Relaxed crystal structures

AlP3O9 (C2/c), relaxed in r2SCAN:
{"group": "C2/c", "cell": {"a": 12.891, "b": 6.344, "c": 9.248, "beta": 126.16}, "sites": [["Al", "4c", 0.25, 0.25, 0], ["P", "4e", 0, 0.4632, 0.25], ["P", "8f", 0.1168, 0.097, 0.1797], ["O", "4a", 0, 0, 0], ["O", "8f", 0.057, 0.3162, 0.176], ["O", "8f", 0.1051, 0.4159, 0.9061], ["O", "8f", 0.1465, 0.0289, 0.8354], ["O", "8f", 0.2244, 0.1363, 0.1653]]}

LuP3O9 (R32), relaxed in r2SCAN:
{"group": "R32", "cell": {"a": 10.874, "c": 7.386}, "sites": [["Lu", "3a", 0, 0, 0], ["P", "9e", 0.4198, 0, 0.5], ["O", "9d", 0.3463, 0, 0], ["O", "18f", 0.8905, 0.8025, 0.1565]]}

AlP3O9 (P-6c2), relaxed in r2SCAN:
{"group": "P-6c2", "cell": {"a": 6.47, "c": 9.343}, "sites": [["Al", "2c", "1/3", "2/3", 0], ["P", "6k", 0.069, 0.2914, 0.25], ["O", "6k", 0.2463, 0.1867, 0.25], ["O", "12l", 0.0969, 0.4228, 0.1144]]}
